Relaxed point defects in TiSi9C10 (P-4m2)

Each is one defect in a periodic cell, named by the atoms that it adds and removes. Nearby atoms may have rearranged, and its site needn't be the most stable one. Unless it was free, the lattice is the bulk crystal's, which may come from another functional.

One interstitial C atom (C81Si72Ti8, charge -1, atomic moments summing to 0.6 μB), loosely relaxed in r2SCAN+rVV10:
161
Lattice="6.1932 6.1932 0 -6.1932 6.1932 0 0 0 22.051" pbc="T T T"
Ti -3.097 6.09 0.005
Ti 3.095 6.09 0.005
Ti -0.001 6.319 0.015
Ti -3.221 9.147 0.028
Ti 3.226 9.146 0.033
Ti 0.001 9.382 0.011
C 0.687 1.857 1.05
C -0.694 1.868 1.062
C -3.091 4.53 1.293
C 3.089 4.529 1.292
C -0.001 4.79 1.296
C -2.915 7.575 1.322
C 2.913 7.573 1.323
C -0.001 7.873 1.314
C -0.001 10.952 1.295
Si -1.543 4.632 2.35
Si 1.541 4.632 2.349
Si -1.553 10.819 2.348
Si 1.551 10.819 2.348
Si -4.4 7.695 2.406
Si -1.474 7.727 2.393
Si 1.472 7.726 2.393
Si 4.394 7.696 2.413
C -1.576 3.079 3.476
C 1.57 3.077 3.472
C -4.624 6.166 3.474
C -1.533 6.169 3.492
C 1.529 6.168 3.493
C 4.621 6.165 3.477
C -1.539 9.284 3.481
C 1.537 9.284 3.481
Si -0.002 3.055 4.527
Si -0.001 12.375 4.53
Si -3.08 6.175 4.563
Si -0.002 6.157 4.568
Si 3.076 6.174 4.563
Si -3.086 9.292 4.558
Si -0.001 9.285 4.557
Si 3.081 9.293 4.56
C -0.001 1.525 5.627
C -3.098 4.637 5.65
C -0.002 4.606 5.634
C 3.094 4.635 5.649
C -3.094 7.735 5.635
C -0.002 7.727 5.636
C 3.091 7.734 5.636
C -0.001 10.834 5.635
Si -1.546 4.626 6.715
Si 1.543 4.626 6.715
Si -4.646 7.729 6.707
Si -1.547 7.732 6.713
Si 1.544 7.732 6.713
Si 4.644 7.729 6.707
Si -1.547 10.832 6.714
Si 1.544 10.833 6.715
C -1.549 3.082 7.796
C 1.546 3.082 7.796
C -4.647 6.186 7.796
C -1.548 6.182 7.794
C 1.545 6.182 7.793
C 4.644 6.186 7.796
C -1.548 9.282 7.795
C 1.546 9.282 7.795
Si -0.001 3.087 8.875
Si -3.097 6.185 8.872
Si -0.001 6.185 8.873
Si 3.095 6.185 8.872
Si -3.098 9.281 8.873
Si -0.001 9.282 8.874
Si 3.095 9.281 8.873
Si -0.001 12.381 8.875
C -0.001 1.542 9.954
C -3.098 4.638 9.952
C -0.001 4.639 9.953
C 3.096 4.638 9.951
C -3.096 7.734 9.952
C -0.001 7.734 9.953
C 3.094 7.734 9.952
C -0.001 10.832 9.952
Si -1.55 4.641 11.033
Si 1.548 4.64 11.033
Si -4.645 7.737 11.034
Si -1.549 7.737 11.034
Si 1.547 7.737 11.034
Si 4.643 7.738 11.034
Si -1.549 10.835 11.034
Si 1.547 10.835 11.034
C -1.55 3.094 12.109
C 1.549 3.094 12.109
C -4.645 6.191 12.11
C -1.549 6.189 12.11
C 1.548 6.19 12.11
C 4.643 6.191 12.11
C -1.549 9.287 12.109
C 1.547 9.287 12.109
Si -0.001 0 13.193
Si -3.097 3.098 13.194
Si 0 3.097 13.192
Si 3.096 3.098 13.194
Si -3.097 6.193 13.195
Si -0.001 6.192 13.195
Si 3.096 6.193 13.195
Si -0.001 9.291 13.193
C -0.001 1.551 14.265
C -3.097 4.646 14.269
C 0 4.644 14.267
C 3.096 4.646 14.268
C -3.098 7.744 14.266
C 0 7.743 14.264
C 3.097 7.744 14.266
C -0.001 10.84 14.266
Si -1.547 1.552 15.354
Si 1.546 1.552 15.354
Si -4.647 4.647 15.355
Si -1.548 4.649 15.356
Si 1.548 4.649 15.356
Si 4.646 4.647 15.355
Si -1.548 7.747 15.352
Si 1.548 7.747 15.352
C -1.55 3.1 16.425
C 1.55 3.1 16.425
C -4.649 6.197 16.421
C -1.549 6.203 16.419
C 1.548 6.203 16.419
C 4.649 6.197 16.421
C -1.545 9.293 16.426
C 1.544 9.293 16.426
Si -3.102 3.101 17.515
Si 0 3.107 17.513
Si 3.101 3.101 17.515
Si -3.1 6.201 17.506
Si 0 6.216 17.509
Si 3.1 6.201 17.506
Si 0 9.294 17.527
Si 0 12.383 17.521
C 0 1.55 18.569
C -3.11 4.659 18.567
C 0 4.676 18.554
C 3.111 4.659 18.567
C -3.087 7.74 18.577
C 3.086 7.74 18.577
C 0 7.755 18.607
C 0 10.834 18.606
Si -1.556 4.67 19.645
Si 1.557 4.67 19.645
Si -1.552 1.559 19.666
Si 1.552 1.559 19.667
Si -4.633 4.641 19.711
Si 4.633 4.642 19.711
Si -1.556 7.752 19.718
Si 1.556 7.752 19.718
C -1.571 3.133 20.635
C 1.574 3.133 20.635
C -4.642 6.206 20.736
C 4.641 6.208 20.736
C -1.543 6.184 20.756
C 1.541 6.184 20.756
C -1.592 9.291 20.798
C 1.595 9.29 20.799
Ti 0.001 3.322 21.896
Ti 0 0.122 22.026

One interstitial Ti atom (C80Si72Ti9, charge +4), loosely relaxed in r2SCAN+rVV10:
161
Lattice="6.1932 6.1932 0 -6.1932 6.1932 0 0 0 22.051" pbc="T T T"
C -0.045 1.543 1.224
C -3.054 7.743 1.224
C 0 4.637 1.261
C 3.093 4.639 1.262
C -3.1 4.65 1.26
C 0.003 7.742 1.275
C 3.09 7.74 1.275
C 0 10.842 1.262
Si -4.646 7.734 2.033
Si -1.55 4.645 2.278
Si 4.643 4.644 2.279
Si 1.546 4.722 2.268
Si -1.533 7.741 2.312
Si 1.547 7.741 2.317
Si 4.626 7.74 2.311
Si 1.547 10.759 2.267
C -1.594 3.109 3.415
C 1.547 3.158 3.431
C -4.646 6.134 3.427
C -1.506 6.181 3.416
C 1.547 6.199 3.446
C 4.6 6.18 3.416
C -1.505 9.302 3.417
C 1.547 9.283 3.446
Ti 1.547 1.549 4.492
Si -0.169 3.265 4.53
Si 3.262 3.265 4.53
Si -2.931 6.026 4.53
Si 6.025 6.026 4.53
Si 0.022 6.217 4.531
Si 3.072 6.217 4.53
Si 0.022 9.266 4.531
Si 3.072 9.265 4.531
C -0.032 1.548 5.625
C -3.085 4.6 5.643
C -0.014 4.691 5.644
C 3.108 4.691 5.644
C -3.068 7.742 5.629
C 0.002 7.741 5.619
C 3.093 7.741 5.618
C -0.013 10.793 5.644
Si 1.548 4.657 6.736
Si 1.548 7.741 6.733
Si 1.548 10.825 6.737
Si -1.549 4.645 6.765
Si 4.645 4.645 6.765
Si -1.486 7.742 6.77
Si 4.583 7.741 6.767
Si -4.641 7.741 6.939
C -1.542 3.096 7.802
C 1.548 3.125 7.829
C -4.645 6.164 7.829
C -1.557 6.194 7.803
C 1.548 6.193 7.793
C 4.652 6.194 7.802
C -1.556 9.289 7.803
C 1.548 9.288 7.793
Si -0.014 3.102 8.933
Si -3.084 6.186 8.935
Si 0.007 6.195 8.912
Si 3.089 6.196 8.911
Si 6.179 6.187 8.934
Si -3.083 9.297 8.934
Si 0.007 9.287 8.911
Si 3.089 9.287 8.911
C -0.001 1.548 9.967
C -3.094 4.639 9.966
C -0.004 4.65 9.966
C 3.099 4.651 9.966
C -3.097 7.742 9.967
C 0 7.741 9.96
C 3.096 7.741 9.961
C -0.003 10.832 9.966
Si 1.548 1.548 11.069
Si -1.549 4.645 11.07
Si 1.548 4.647 11.066
Si 4.645 4.645 11.07
Si -1.544 7.742 11.067
Si 1.548 7.741 11.063
Si 4.641 7.741 11.067
Si 1.548 10.836 11.067
C -1.549 3.096 12.123
C 1.548 3.097 12.121
C -4.645 6.193 12.122
C -1.548 6.194 12.123
C 1.548 6.194 12.121
C 4.644 6.193 12.123
C -1.548 9.29 12.123
C 1.549 9.289 12.121
Si 0 0 13.211
Si -3.097 3.096 13.212
Si -0.001 3.096 13.211
Si 3.097 3.096 13.211
Si -3.096 6.194 13.211
Si 0.001 6.193 13.212
Si 3.096 6.193 13.212
Si 0.001 9.29 13.212
C 0.001 1.548 14.279
C -3.097 4.645 14.279
C 0 4.644 14.279
C 3.096 4.644 14.279
C -3.097 7.742 14.279
C 0 7.742 14.279
C 3.097 7.741 14.279
C 0 10.839 14.279
Si -1.548 1.549 15.355
Si 1.548 1.548 15.356
Si -4.645 4.644 15.355
Si -1.548 4.645 15.355
Si 1.548 4.646 15.355
Si 4.645 4.645 15.355
Si -1.548 7.741 15.355
Si 1.548 7.742 15.355
C -1.548 3.097 16.436
C 1.548 3.097 16.435
C -4.645 6.193 16.435
C -1.548 6.193 16.436
C 1.548 6.194 16.435
C 4.645 6.193 16.435
C -1.548 9.29 16.435
C 1.548 9.29 16.435
Si 0 -0.001 17.499
Si 0 3.097 17.499
Si 3.097 3.097 17.499
Si -3.097 6.193 17.499
Si 0.001 6.194 17.5
Si 3.096 6.195 17.5
Si 0.001 9.288 17.5
Si 3.096 9.288 17.5
C -0.002 1.548 18.588
C -3.097 4.644 18.589
C 0.001 4.646 18.589
C 3.095 4.646 18.588
C -3.095 7.741 18.588
C 0.003 7.741 18.592
C 3.094 7.741 18.592
C 0.001 10.837 18.588
Si 1.548 1.548 19.65
Si -1.548 4.645 19.656
Si 4.645 4.645 19.654
Si 1.548 4.652 19.659
Si -1.545 7.741 19.658
Si 1.548 7.741 19.667
Si 4.642 7.741 19.658
Si 1.548 10.831 19.659
C -1.557 3.098 20.738
C 1.548 3.094 20.735
C -4.645 6.196 20.735
C -1.54 6.191 20.738
C 4.635 6.191 20.736
C -1.539 9.292 20.736
C 1.547 6.192 20.752
C 1.548 9.291 20.752
Ti -0.007 3.108 21.97
Ti 3.104 3.115 21.967
Ti -3.091 6.18 21.969
Ti 0 6.2 22.01
Ti 3.095 6.199 22.008
Ti 0.001 9.283 22.008
Ti 3.095 9.281 22.009
Ti -0.008 12.366 21.967

One interstitial Ti atom (C80Si72Ti9, charge +2, atomic moments summing to 1.3 μB), loosely relaxed in r2SCAN+rVV10:
161
Lattice="6.1932 6.1932 0 -6.1932 6.1932 0 0 0 22.051" pbc="T T T"
C -0.001 1.616 1.282
C -3.041 4.622 1.258
C -0.001 4.648 1.288
C 3.039 4.622 1.257
C -0.001 7.736 1.288
C -3.042 7.763 1.258
C 3.039 7.763 1.258
C -0.001 10.767 1.282
Si -1.67 1.773 2.28
Si 1.667 1.771 2.281
Si -1.669 10.61 2.278
Si 1.668 10.613 2.28
Si -1.525 4.676 2.352
Si 1.523 4.676 2.352
Ti 6.19 6.192 2.373
Si -1.526 7.708 2.352
Si 1.523 7.709 2.352
C -1.563 3.151 3.486
C 1.56 3.151 3.486
C -4.617 6.192 3.492
C -1.545 6.192 3.464
C 1.543 6.192 3.464
C 4.615 6.193 3.494
C -1.562 9.234 3.486
C 1.56 9.234 3.486
Si -0.001 3.109 4.563
Si 3.095 3.096 4.586
Si -3.052 6.193 4.585
Si -0.001 6.193 4.563
Si 3.049 6.193 4.585
Si -0.001 9.276 4.563
Si 3.095 9.289 4.586
Si 6.192 6.193 4.774
C -3.105 4.645 5.642
C -0.001 4.645 5.634
C 3.103 4.645 5.642
C -3.105 7.74 5.642
C -0.001 7.74 5.634
C 3.103 7.74 5.642
C -0.001 1.581 5.677
C -0.001 10.804 5.677
Si -1.545 4.646 6.737
Si 1.543 4.647 6.737
Si -1.545 7.739 6.737
Si 1.543 7.739 6.737
Si -4.633 4.634 6.76
Si 4.63 4.635 6.76
Si -4.633 7.751 6.76
Si 4.63 7.751 6.76
C -1.554 3.103 7.807
C 1.552 3.103 7.807
C -4.646 6.193 7.804
C -1.55 6.193 7.799
C 1.548 6.193 7.799
C 4.644 6.193 7.804
C -1.554 9.282 7.807
C 1.552 9.282 7.808
Si -0.001 3.099 8.896
Si 3.095 3.096 8.902
Si -3.095 6.193 8.896
Si -0.001 6.193 8.892
Si 3.093 6.193 8.896
Si 6.192 6.193 8.897
Si -0.001 9.286 8.896
Si 3.095 9.289 8.902
C -0.001 1.549 9.958
C -3.099 4.646 9.961
C -0.001 4.646 9.959
C 3.096 4.646 9.961
C -3.099 7.74 9.961
C -0.001 7.74 9.959
C 3.097 7.74 9.961
C -0.001 10.837 9.958
Si -1.549 1.548 11.046
Si 1.547 1.548 11.045
Si -1.549 4.645 11.045
Si 1.547 4.645 11.045
Si 4.644 4.645 11.045
Si -1.549 7.74 11.045
Si 1.547 7.74 11.045
Si 1.547 10.838 11.045
C -1.549 3.096 12.113
C 1.547 3.096 12.113
C -4.647 6.193 12.114
C -1.549 6.193 12.115
C 1.548 6.193 12.114
C 4.645 6.193 12.114
C -1.549 9.289 12.113
C 1.547 9.289 12.113
Si -0.001 3.096 13.193
Si 3.096 3.096 13.193
Si -3.098 6.193 13.193
Si -0.001 6.193 13.193
Si 3.096 6.193 13.193
Si 6.192 6.193 13.193
Si -0.001 9.29 13.193
Si 3.096 9.289 13.193
C -0.001 1.547 14.268
C -3.098 4.644 14.268
C -0.001 4.644 14.267
C 3.096 4.644 14.268
C -3.098 7.741 14.268
C -0.001 7.741 14.267
C 3.096 7.741 14.268
C -0.001 10.838 14.268
Si -1.549 1.548 15.341
Si 1.547 1.548 15.341
Si -1.548 4.645 15.341
Si 1.547 4.645 15.341
Si 4.645 4.645 15.341
Si -1.548 7.741 15.341
Si 1.547 7.741 15.341
Si 1.547 10.838 15.341
C -1.548 3.096 16.421
C 1.546 3.096 16.421
C -4.645 6.193 16.422
C -1.547 6.193 16.421
C 1.546 6.193 16.421
C 4.643 6.193 16.422
C -1.548 9.289 16.421
C 1.546 9.289 16.421
Si -0.001 0 17.488
Si -3.097 3.096 17.486
Si -0.001 3.101 17.491
Si 3.096 3.096 17.486
Si -3.094 6.193 17.488
Si -0.001 6.193 17.493
Si 3.093 6.193 17.488
Si -0.001 9.285 17.491
C -0.001 1.55 18.57
C -3.089 4.642 18.569
C -0.001 4.649 18.583
C 3.087 4.642 18.569
C -3.089 7.743 18.569
C -0.001 7.737 18.583
C 3.087 7.743 18.569
C -0.001 10.835 18.57
Si -1.558 1.558 19.636
Si 1.556 1.558 19.636
Si 4.635 4.635 19.636
Si 1.556 10.828 19.636
Si -1.55 4.652 19.664
Si 1.548 4.652 19.664
Si -1.55 7.734 19.664
Si 1.548 7.734 19.664
C -1.549 3.09 20.722
C 1.546 3.09 20.721
C -4.589 6.193 20.682
C 4.588 6.193 20.682
C -1.548 9.295 20.722
C 1.546 9.295 20.722
C -1.55 6.193 20.756
C 1.549 6.193 20.756
Ti 6.192 6.192 21.795
Ti -0.001 3.124 21.978
Ti 3.095 3.096 21.984
Ti -3.099 6.193 22.023
Ti 0 6.192 22.046
Ti 3.099 6.193 22.024
Ti -0.001 9.259 21.978
Ti 3.095 9.289 21.985

One interstitial Ti atom (C80Si72Ti9, charge +3, atomic moments summing to 0.7 μB), loosely relaxed in r2SCAN+rVV10:
161
Lattice="6.1932 6.1932 0 -6.1932 6.1932 0 0 0 22.051" pbc="T T T"
C -0.002 1.589 1.297
C -3.051 4.62 1.257
C -0.002 4.636 1.28
C 3.048 4.62 1.257
C -0.001 7.748 1.28
C -3.051 7.765 1.257
C 3.048 7.765 1.257
C -0.002 10.795 1.297
Si -1.683 1.759 2.316
Si 1.681 1.758 2.316
Si -1.683 10.625 2.315
Si 1.681 10.627 2.316
Si -1.526 4.673 2.352
Si 1.523 4.673 2.352
Ti 6.19 6.192 2.397
Si -1.526 7.711 2.353
Si 1.523 7.712 2.352
C -1.563 3.153 3.488
C 1.56 3.153 3.488
C -4.608 6.193 3.486
C -1.546 6.192 3.457
C 1.544 6.192 3.457
C 4.605 6.193 3.488
C -1.562 9.232 3.488
C 1.56 9.232 3.488
Si -0.001 3.112 4.57
Si 3.095 3.096 4.594
Si -3.042 6.193 4.597
Si -0.001 6.193 4.564
Si 3.039 6.193 4.597
Si -0.001 9.273 4.57
Si 3.095 9.289 4.595
Si 6.191 6.193 4.794
C -3.105 4.645 5.642
C -0.001 4.648 5.634
C 3.103 4.645 5.643
C -3.105 7.741 5.642
C -0.001 7.737 5.634
C 3.103 7.74 5.643
C -0.001 1.581 5.677
C -0.001 10.804 5.677
Si -1.544 4.646 6.744
Si 1.542 4.646 6.744
Si -1.544 7.739 6.744
Si 1.542 7.739 6.744
Si -4.631 4.635 6.769
Si 4.629 4.635 6.769
Si -4.631 7.75 6.769
Si 4.629 7.75 6.769
C -1.553 3.103 7.807
C 1.551 3.103 7.807
C -4.646 6.192 7.806
C -1.55 6.193 7.799
C 1.548 6.193 7.799
C 4.644 6.193 7.806
C -1.553 9.282 7.807
C 1.551 9.282 7.807
Si -0.001 3.1 8.901
Si 3.095 3.096 8.906
Si -3.094 6.193 8.901
Si -0.001 6.193 8.896
Si 3.092 6.193 8.901
Si 6.192 6.193 8.903
Si -0.001 9.286 8.901
Si 3.096 9.289 8.906
C -0.001 1.549 9.958
C -3.098 4.645 9.96
C -0.001 4.646 9.958
C 3.096 4.645 9.96
C -3.098 7.74 9.96
C -0.001 7.739 9.958
C 3.096 7.74 9.96
C -0.001 10.836 9.958
Si -1.549 1.548 11.047
Si 1.547 1.548 11.047
Si -1.549 4.645 11.046
Si 1.547 4.645 11.047
Si 4.644 4.644 11.047
Si -1.549 7.74 11.046
Si 1.547 7.74 11.047
Si 1.547 10.838 11.047
C -1.549 3.096 12.113
C 1.547 3.096 12.113
C -4.647 6.193 12.113
C -1.549 6.193 12.114
C 1.547 6.193 12.113
C 4.644 6.193 12.113
C -1.549 9.289 12.113
C 1.547 9.289 12.113
Si -0.001 3.096 13.191
Si 3.096 3.096 13.191
Si -3.098 6.193 13.191
Si -0.001 6.193 13.191
Si 3.096 6.193 13.191
Si 6.192 6.193 13.191
Si -0.001 9.29 13.191
Si 3.095 9.289 13.191
C -0.001 1.547 14.267
C -3.097 4.644 14.267
C -0.001 4.644 14.266
C 3.096 4.644 14.267
C -3.097 7.741 14.267
C -0.001 7.741 14.266
C 3.096 7.741 14.267
C -0.001 10.839 14.267
Si -1.549 1.548 15.336
Si 1.547 1.548 15.336
Si -1.548 4.645 15.336
Si 1.547 4.645 15.336
Si 4.644 4.645 15.336
Si -1.548 7.741 15.336
Si 1.547 7.741 15.336
Si 1.547 10.838 15.336
C -1.548 3.096 16.42
C 1.547 3.096 16.42
C -4.645 6.193 16.421
C -1.547 6.193 16.421
C 1.545 6.193 16.421
C 4.643 6.193 16.421
C -1.548 9.289 16.42
C 1.547 9.29 16.42
Si -0.001 0 17.479
Si -3.097 3.096 17.477
Si 0 3.101 17.482
Si 3.096 3.096 17.477
Si -3.094 6.193 17.48
Si -0.001 6.193 17.485
Si 3.092 6.193 17.48
Si 0 9.285 17.482
C -0.001 1.55 18.567
C -3.088 4.642 18.568
C -0.001 4.648 18.583
C 3.087 4.642 18.568
C -3.088 7.744 18.568
C -0.001 7.738 18.583
C 3.087 7.744 18.568
C -0.001 10.836 18.568
Si -1.557 1.558 19.624
Si 1.556 1.558 19.624
Si -1.557 10.828 19.624
Si 1.556 10.828 19.624
Si -1.549 4.652 19.654
Si 1.548 4.652 19.654
Si -1.549 7.734 19.654
Si 1.548 7.734 19.654
C -1.545 3.09 20.722
C 1.543 3.09 20.721
C -4.588 6.193 20.678
C 4.587 6.193 20.678
C -1.545 9.295 20.722
C 1.543 9.296 20.721
C -1.549 6.193 20.754
C 1.549 6.193 20.754
Ti 6.193 6.192 21.774
Ti -0.001 3.105 21.97
Ti 3.095 3.096 21.973
Ti -3.091 6.193 22.012
Ti 0 6.192 22.041
Ti 3.09 6.193 22.012
Ti -0.001 9.28 21.97
Ti 3.095 9.289 21.973

One interstitial Ti atom (C80Si72Ti9, charge +1, atomic moments summing to 0.5 μB), loosely relaxed in r2SCAN+rVV10:
161
Lattice="6.1932 6.1932 0 -6.1932 6.1932 0 0 0 22.051" pbc="T T T"
C -0.001 1.597 1.268
C -3.046 4.624 1.267
C -0.001 4.647 1.292
C 3.043 4.624 1.265
C -0.001 7.737 1.292
C -3.046 7.761 1.267
C 3.043 7.762 1.265
C -0.001 10.787 1.266
Si -1.65 1.781 2.268
Si 1.649 1.77 2.273
Si -1.522 4.677 2.347
Si 1.52 4.676 2.346
Si -1.522 7.708 2.347
Si 1.52 7.709 2.346
Si -1.65 10.603 2.266
Si 1.649 10.616 2.273
Ti 6.183 6.191 2.395
C -1.56 3.154 3.484
C 1.557 3.151 3.482
C -4.622 6.193 3.504
C -1.547 6.192 3.464
C 1.543 6.193 3.463
C 4.615 6.193 3.51
C -1.559 9.232 3.483
C 1.557 9.235 3.482
Si -0.001 3.109 4.555
Si 3.095 3.096 4.572
Si -3.056 6.193 4.576
Si -0.002 6.193 4.553
Si 3.051 6.193 4.577
Si -0.001 9.276 4.555
Si 3.095 9.289 4.573
Si 6.191 6.193 4.78
C -3.105 4.644 5.64
C -0.001 4.647 5.635
C 3.101 4.643 5.641
C -3.105 7.742 5.64
C -0.001 7.738 5.635
C 3.101 7.742 5.641
C -0.001 1.585 5.685
C -0.001 10.801 5.685
Si -1.547 4.645 6.729
Si 1.544 4.645 6.73
Si -1.547 7.74 6.729
Si 1.544 7.74 6.73
Si -4.632 4.634 6.755
Si 4.629 4.634 6.754
Si -4.632 7.752 6.755
Si 4.629 7.752 6.754
C -1.554 3.104 7.808
C 1.552 3.104 7.809
C -4.645 6.193 7.805
C -1.549 6.193 7.797
C 1.547 6.193 7.797
C 4.643 6.193 7.805
C -1.554 9.282 7.808
C 1.552 9.282 7.809
Si -0.001 3.099 8.893
Si 3.095 3.096 8.898
Si -3.094 6.193 8.892
Si -0.001 6.193 8.888
Si 3.092 6.193 8.892
Si 6.192 6.193 8.894
Si -0.001 9.286 8.893
Si 3.095 9.289 8.898
C -0.001 1.549 9.958
C -3.098 4.646 9.961
C -0.001 4.647 9.959
C 3.096 4.646 9.961
C -3.098 7.74 9.961
C -0.001 7.739 9.959
C 3.096 7.74 9.961
C -0.001 10.837 9.958
Si 1.547 1.547 11.044
Si -4.646 4.645 11.044
Si -1.549 4.645 11.044
Si 1.547 4.645 11.044
Si 4.644 4.645 11.044
Si -1.549 7.74 11.044
Si 1.547 7.74 11.045
Si 4.644 7.74 11.045
C -1.549 3.096 12.113
C 1.547 3.096 12.113
C -4.647 6.193 12.114
C -1.549 6.193 12.115
C 1.548 6.193 12.115
C 4.645 6.193 12.114
C -1.549 9.289 12.113
C 1.547 9.289 12.113
Si -0.001 3.096 13.194
Si 3.096 3.096 13.195
Si -3.098 6.193 13.196
Si -0.001 6.193 13.196
Si 3.096 6.193 13.196
Si 6.192 6.193 13.195
Si -0.001 9.29 13.195
Si 3.096 9.289 13.195
C -0.001 1.548 14.268
C -3.098 4.644 14.269
C -0.001 4.644 14.267
C 3.096 4.644 14.269
C -3.098 7.741 14.269
C -0.001 7.741 14.267
C 3.096 7.741 14.269
C -0.001 10.838 14.267
Si -1.548 1.548 15.346
Si 1.546 1.548 15.346
Si -1.548 4.644 15.346
Si 1.547 4.644 15.346
Si 4.645 4.645 15.346
Si -1.548 7.741 15.346
Si 1.547 7.741 15.346
Si 1.546 10.838 15.346
C -1.547 3.096 16.422
C 1.546 3.096 16.422
C -4.645 6.193 16.422
C -1.547 6.193 16.421
C 1.546 6.193 16.421
C 4.644 6.193 16.423
C -1.547 9.29 16.422
C 1.546 9.29 16.422
Si -0.001 0 17.497
Si -3.097 3.096 17.493
Si 0 3.099 17.499
Si 3.096 3.096 17.493
Si -3.095 6.193 17.495
Si -0.001 6.193 17.499
Si 3.094 6.193 17.495
Si -0.001 9.286 17.499
C -0.001 1.549 18.573
C -3.09 4.643 18.567
C -0.001 4.649 18.583
C 3.089 4.643 18.568
C -3.09 7.743 18.568
C -0.001 7.736 18.583
C 3.089 7.743 18.568
C -0.001 10.836 18.573
Si -1.558 1.557 19.65
Si 1.557 1.558 19.649
Si 4.635 4.635 19.65
Si 1.557 10.828 19.649
Si -1.551 4.654 19.67
Si 1.55 4.654 19.67
Si -1.551 7.732 19.67
Si 1.55 7.732 19.671
C -1.558 3.096 20.715
C 1.554 3.096 20.715
C -4.576 6.193 20.678
C 4.58 6.193 20.68
C -1.558 9.29 20.714
C 1.554 9.29 20.715
C -1.549 6.193 20.753
C 1.551 6.193 20.753
Ti -6.19 6.192 21.795
Ti -0.002 3.097 21.963
Ti 3.095 3.095 21.992
Ti -3.099 6.193 22.026
Ti 0.001 6.192 22.047
Ti 3.101 6.193 22.026
Ti -0.003 9.287 21.962
Ti 3.094 9.291 21.992

One interstitial Si atom (C80Si73Ti8, charge +4), loosely relaxed in r2SCAN+rVV10:
161
Lattice="6.1932 6.1932 0 -6.1932 6.1932 0 0 0 22.051" pbc="T T T"
C -3.074 4.629 1.263
C -0.002 4.619 1.273
C 3.071 4.629 1.263
C -3.075 7.756 1.263
C -0.002 7.767 1.273
C 3.071 7.756 1.263
C -0.001 1.487 1.368
C -0.002 10.898 1.367
Si -1.535 4.662 2.346
Si 1.532 4.661 2.346
Si -1.536 7.723 2.346
Si 1.532 7.724 2.346
Si -1.679 1.712 2.353
Si 1.676 1.711 2.353
Si 6.19 6.192 2.373
Si -1.68 10.673 2.351
Si 1.676 10.675 2.353
C -4.689 6.193 3.426
C -1.555 6.193 3.437
C 1.552 6.193 3.437
C 4.685 6.194 3.427
C -1.559 3.141 3.478
C 1.556 3.14 3.478
C -1.559 9.246 3.477
C 1.556 9.246 3.477
Si -0.002 3.115 4.567
Si 3.095 3.096 4.584
Si -3.061 6.193 4.575
Si -0.001 6.193 4.556
Si 3.059 6.193 4.574
Si -0.001 9.271 4.567
Si 3.095 9.289 4.585
Si -0.001 0 4.756
C -3.112 4.65 5.617
C -0.001 4.651 5.62
C 3.109 4.65 5.617
C -3.112 7.736 5.617
C -0.001 7.735 5.619
C 3.109 7.735 5.617
C -0.001 1.575 5.651
C -0.001 10.811 5.65
Si -1.547 4.65 6.731
Si 1.544 4.651 6.731
Si -1.547 7.736 6.73
Si 1.544 7.735 6.73
Si -4.634 4.639 6.754
Si 4.631 4.639 6.754
Si -4.634 7.747 6.754
Si 4.631 7.747 6.754
C -1.554 3.103 7.787
C 1.552 3.103 7.787
C -4.647 6.193 7.792
C -1.551 6.193 7.785
C 1.549 6.193 7.786
C 4.645 6.193 7.792
C -1.554 9.283 7.787
C 1.552 9.283 7.787
Si -0.001 3.101 8.888
Si 3.095 3.096 8.893
Si -3.095 6.193 8.892
Si -0.001 6.193 8.886
Si 3.093 6.193 8.892
Si 6.192 6.193 8.894
Si -0.001 9.284 8.888
Si 3.095 9.289 8.893
C -0.001 1.551 9.947
C -0.001 4.646 9.948
C -0.001 7.739 9.948
C -0.001 10.835 9.947
C -3.099 4.644 9.95
C 3.097 4.644 9.95
C -3.099 7.741 9.95
C 3.097 7.741 9.95
Si -1.548 1.549 11.039
Si 1.546 1.549 11.039
Si -1.549 4.645 11.038
Si 1.547 4.644 11.038
Si -1.549 7.74 11.038
Si 1.547 7.741 11.039
Si -1.548 10.836 11.039
Si 1.547 10.837 11.039
C -1.549 3.097 12.111
C 1.548 3.096 12.111
C -4.647 6.193 12.109
C -1.549 6.193 12.11
C 1.548 6.193 12.11
C 4.645 6.193 12.109
C -1.549 9.288 12.111
C 1.547 9.289 12.111
Si -0.001 3.096 13.188
Si 3.096 3.096 13.188
Si -3.098 6.193 13.187
Si -0.001 6.193 13.187
Si 3.097 6.193 13.187
Si 6.192 6.193 13.188
Si -0.001 9.289 13.188
Si 3.096 9.289 13.188
C -0.001 1.547 14.272
C -3.097 4.645 14.271
C -0.001 4.645 14.271
C 3.096 4.644 14.271
C -3.097 7.74 14.271
C -0.001 7.74 14.271
C 3.096 7.74 14.271
C -0.001 10.838 14.272
Si 1.548 1.548 15.338
Si -4.645 4.644 15.338
Si -1.549 4.645 15.338
Si 1.548 4.645 15.338
Si 4.644 4.644 15.338
Si -1.549 7.74 15.338
Si 1.548 7.74 15.338
Si 4.644 7.741 15.338
C -1.549 3.097 16.431
C 1.548 3.097 16.431
C -4.642 6.193 16.433
C -1.547 6.193 16.434
C 1.546 6.193 16.434
C 4.641 6.193 16.432
C -1.549 9.288 16.431
C 1.548 9.288 16.431
Si -0.001 3.103 17.486
Si 3.096 3.096 17.487
Si -3.094 6.192 17.492
Si -0.001 6.193 17.495
Si 3.093 6.192 17.492
Si 6.192 6.192 17.48
Si -0.001 9.282 17.486
Si 3.096 9.289 17.486
C -0.001 1.551 18.577
C -3.088 4.64 18.593
C -0.001 4.646 18.599
C 3.087 4.64 18.592
C -3.088 7.745 18.593
C -0.001 7.74 18.599
C 3.087 7.745 18.592
C -0.001 10.834 18.577
Si -1.548 1.562 19.634
Si 1.546 1.562 19.634
Si -1.548 10.822 19.634
Si 1.546 10.822 19.634
Si -1.545 4.648 19.67
Si 1.544 4.648 19.67
Si -1.545 7.736 19.67
Si 1.544 7.736 19.67
C -4.636 6.192 20.705
C 4.635 6.192 20.705
C -1.526 3.088 20.756
C 1.523 3.089 20.756
C -1.556 6.192 20.766
C 1.556 6.192 20.766
C -1.526 9.296 20.756
C 1.523 9.295 20.756
Ti 0 0 21.837
Ti -0.001 3.066 22.028
Ti 3.095 3.096 21.99
Ti -3.1 6.192 22.018
Ti -0.001 6.193 22.034
Ti 3.099 6.193 22.018
Ti -0.001 9.32 22.027
Ti 3.095 9.289 21.99
